Relaxed point defects in Sc3V13C14 (R32)

Each is one defect in a periodic cell, named by the atoms that it adds and removes. Nearby atoms may have rearranged, and its site needn't be the most stable one. Unless it was free, the lattice is the bulk crystal's, which may come from another functional.

One interstitial H atom (C28HSc6V26), relaxed in r2SCAN with the lattice free:
61
Lattice="-5.9938 3.4605 4.8767 -5.9938 -3.4605 -4.8767 -11.9877 -6.9211 4.8767" pbc="T T T"
Sc -7.555 -2.614 -3.603
C -7.578 -4.369 -2.356
V -13.326 -5.948 -1.179
V -5.994 -3.459 -1.201
V -8.866 -3.441 -1.055
V -4.543 -0.981 -1.055
C -13.508 -7.76 -0.064
C -11.956 -5.182 -0.064
C -8.993 -5.186 -0.008
C -10.425 -2.706 -0.008
C -7.514 -2.618 0.048
C -4.506 -2.563 0.048
V -14.859 -6.937 1.04
V -10.567 -4.423 1.04
V -14.877 -1.806 1.147
V -8.977 -1.597 1.147
V -11.988 -6.919 1.185
V -13.555 -4.345 1.226
V -6.166 -1.814 1.164
V -7.44 0.818 1.226
Sc -16.469 -9.45 1.273
Sc -11.939 -1.773 1.273
C -13.572 -6.009 2.34
C -10.408 -6.003 2.34
C -5.99 1.636 2.34
C -15.004 -8.617 2.43
C -15.006 -3.459 2.43
C -11.95 -3.459 2.43
C -5.994 -3.459 2.43
C -7.482 -0.882 2.43
C -3.016 1.699 2.43
C -17.978 -8.553 2.521
C -10.408 -0.915 2.521
Sc -13.549 -7.764 3.588
V -19.428 -7.735 3.635
Sc -11.939 -5.145 3.588
V -13.555 -2.573 3.635
V -8.974 -0.068 3.635
Sc -4.482 2.533 3.588
V -20.965 -5.321 3.713
V -18.154 -5.103 3.697
V -14.877 -5.112 3.713
V -16.471 -2.786 3.697
V -6.115 0.056 3.713
V -10.567 -2.494 3.821
C -16.493 -4.355 4.813
C -20.923 -6.919 4.869
C -17.978 -6.919 4.869
C -15.114 -6.919 4.869
H -11.988 -6.919 4.869
C -13.514 -4.275 4.869
C -10.425 -4.212 4.869
C -11.956 -1.735 4.925
C -8.993 -1.732 4.869
C -7.52 0.819 4.869
V -16.53 -5.937 5.916
V -12.108 -3.513 6.024
V -13.326 -0.97 6.04
V -10.477 -0.671 6.04
V -14.968 -3.389 6.103
C -13.476 -2.575 7.307
